Relaxed crystal structures

K2MnCl6 (Fm-3m), relaxed in PBE:
{"group": "Fm-3m", "cell": {"a": 9.907}, "sites": [["K", "8c", 0.25, 0.25, 0.25], ["Mn", "4a", 0, 0, 0], ["Cl", "24e", 0.2308, 0, 0]]}

KMnCl3 (Pnma), relaxed in PBE:
{"group": "Pnma", "cell": {"a": 7.105, "b": 10.011, "c": 7.029}, "sites": [["K", "4c", 0.0408, 0.25, 0.9904], ["Mn", "4b", 0, 0, 0.5], ["Cl", "4c", 0.4938, 0.25, 0.0569], ["Cl", "8d", 0.2859, 0.0291, 0.7137]]}

K2CrCl4 (Cmce), relaxed in PBE:
{"group": "Cmce", "cell": {"a": 15.426, "b": 7.142, "c": 7.142}, "sites": [["Cr", "4a", 0, 0, 0], ["K", "8d", 0.3615, 0, 0], ["Cl", "8d", 0.1579, 0, 0], ["Cl", "8f", 0, 0.2407, 0.2407]]}

KMnCrCl6 (Pc), relaxed in PBE:
{"group": "Pn", "cell": {"a": 6.77, "b": 6.827, "c": 9.659, "beta": 90.03}, "sites": [["Mn", "2a", 0.5, 0.7489, 0], ["Cr", "2a", 0.0001, 0.2509, 0.0021], ["K", "2a", 0.9911, 0.7891, 0.2516], ["Cl", "2a", 0.0745, 0.2472, 0.2448], ["Cl", "2a", 0.9435, 0.2605, 0.7577], ["Cl", "2a", 0.7139, 0.0487, 0.0379], ["Cl", "2a", 0.28, 0.4595, 0.9716], ["Cl", "2a", 0.2002, 0.9644, 0.9663], ["Cl", "2a", 0.7934, 0.5305, 0.0303]]}

KMnCrCl6 (P312), relaxed in PBE:
{"group": "P312", "cell": {"a": 6.428, "c": 6.997}, "sites": [["K", "1a", 0, 0, 0], ["Mn", "1d", "1/3", "2/3", 0.5], ["Cr", "1f", "2/3", "1/3", 0.5], ["Cl", "6l", 0.3806, 0.0197, 0.3039]]}

Mn2VCl6 (P-31m), relaxed in PBE:
{"group": "P-31m", "cell": {"a": 6.29, "c": 6.843}, "sites": [["V", "1a", 0, 0, 0], ["Mn", "2c", "1/3", "2/3", 0], ["Cl", "6k", 0.3255, 0, 0.2046]]}

NiMn2Cl6 (P-31m), relaxed in PBE:
{"group": "P-31m", "cell": {"a": 6.279, "c": 6.806}, "sites": [["Ni", "1a", 0, 0, 0], ["Mn", "2c", "1/3", "2/3", 0], ["Cl", "6k", 0.3189, 0, 0.2005]]}

MnCl3 (Fddd), relaxed in PBE:
{"group": "Fddd", "origin": 2, "cell": {"a": 7.257, "b": 11.26, "c": 20.392}, "sites": [["Mn", "16g", 0.125, 0.125, 0.7108], ["Cl", "16e", 0.8367, 0.125, 0.125], ["Cl", "32h", 0.6462, 0.3658, 0.034]]}

MnCl2 (P-1), relaxed in PBE:
{"group": "P-1", "cell": {"a": 7.352, "b": 10.993, "c": 5.91, "alpha": 89.7, "beta": 89.85, "gamma": 120.08}, "sites": [["Mn", "1b", 0, 0, 0.5], ["Mn", "1d", 0.5, 0, 0], ["Mn", "2i", 0.0006, 0.3283, -0.0049], ["Mn", "2i", 0.491, 0.3264, -0.0097], ["Cl", "2i", 0.1662, 0.2213, 0.2481], ["Cl", "2i", 0.166, 0.8884, 0.2519], ["Cl", "2i", 0.6668, 0.8897, 0.254], ["Cl", "2i", 0.6623, 0.2184, 0.2227], ["Cl", "2i", 0.165, 0.5538, 0.2306], ["Cl", "2i", 0.665, 0.5544, 0.2298]]}

CuMn2Cl6 (C2/m), relaxed in PBE:
{"group": "C2/m", "cell": {"a": 6.629, "b": 10.497, "c": 6.879, "beta": 84.39}, "sites": [["Cu", "2a", 0, 0, 0], ["Mn", "4g", 0, 0.3375, 0], ["Cl", "4i", 0.3471, 0, 0.2178], ["Cl", "8j", 0.8288, 0.1625, 0.1925]]}

KCrCl3 (Pnma), relaxed in PBE:
{"group": "Pnma", "cell": {"a": 7.017, "b": 9.938, "c": 6.998}, "sites": [["K", "4c", 0.0245, 0.25, 0.995], ["Cr", "4b", 0, 0, 0.5], ["Cl", "4c", 0.4975, 0.25, 0.0407], ["Cl", "8d", 0.2759, 0.0208, 0.724]]}
